Relaxed structures: GaS on HfNBr

In the stack, the two sheets are strained by up to about 3% to share a cell.

The stack (Br14Ga14Hf14N14S14), relaxed in r2SCAN+rVV10:
70
Lattice="9.4949 0 0 4.7475 8.2229 0 0 0 28.6768" pbc="T T F"
Br 2.035 0.391 6.992
Br 8.139 1.566 6.992
Br 4.747 2.741 6.993
Br 10.851 3.916 6.992
Br 7.461 5.091 6.992
Br 4.069 6.265 6.992
Br 10.173 7.439 6.992
Hf 0 0 8.966
Hf 6.104 1.175 8.966
Hf 2.713 2.35 8.966
Hf 8.817 3.524 8.967
Hf 5.426 4.699 8.966
Hf 11.529 5.873 8.967
Hf 8.139 7.048 8.967
N 4.069 0.783 9.402
N 10.173 1.958 9.402
N 6.782 3.132 9.402
N 3.391 4.308 9.402
N 9.495 5.482 9.403
N 6.104 6.657 9.402
N 12.208 7.831 9.402
N 0 0 11.124
N 6.103 1.175 11.125
N 2.714 2.35 11.125
N 8.817 3.524 11.126
N 5.426 4.698 11.125
N 11.529 5.873 11.126
N 8.139 7.048 11.125
Hf 4.069 0.783 11.56
Hf 10.174 1.958 11.56
Hf 6.782 3.132 11.56
Hf 3.392 4.308 11.56
Hf 9.495 5.482 11.562
Hf 6.104 6.656 11.559
Hf 12.208 7.832 11.56
Br 2.032 0.395 13.53
Br 8.136 1.564 13.536
Br 4.748 2.741 13.542
Br 10.85 3.916 13.541
Br 7.464 5.093 13.537
Br 4.072 6.262 13.53
Br 10.173 7.439 13.54
S 5.737 0.953 17.081
S 9.13 2.13 17.088
S 3.021 3.303 17.081
S 6.412 4.477 17.085
S 9.805 5.652 17.082
S 13.194 6.829 17.091
S 7.093 7.997 17.092
Ga 0.307 0.17 18.158
Ga 3.702 1.342 18.155
Ga 7.09 2.521 18.155
Ga 10.486 3.696 18.157
Ga 4.379 4.868 18.156
Ga 7.773 6.042 18.157
Ga 11.161 7.219 18.156
Ga 0.307 0.171 20.6
Ga 3.7 1.338 20.599
Ga 7.087 2.522 20.599
Ga 10.485 3.696 20.6
Ga 4.38 4.869 20.598
Ga 7.774 6.043 20.599
Ga 11.164 7.222 20.598
S 5.736 0.952 21.673
S 9.126 2.129 21.67
S 3.022 3.302 21.669
S 6.414 4.478 21.672
S 9.807 5.653 21.672
S 13.196 6.825 21.672
S 7.092 8 21.672
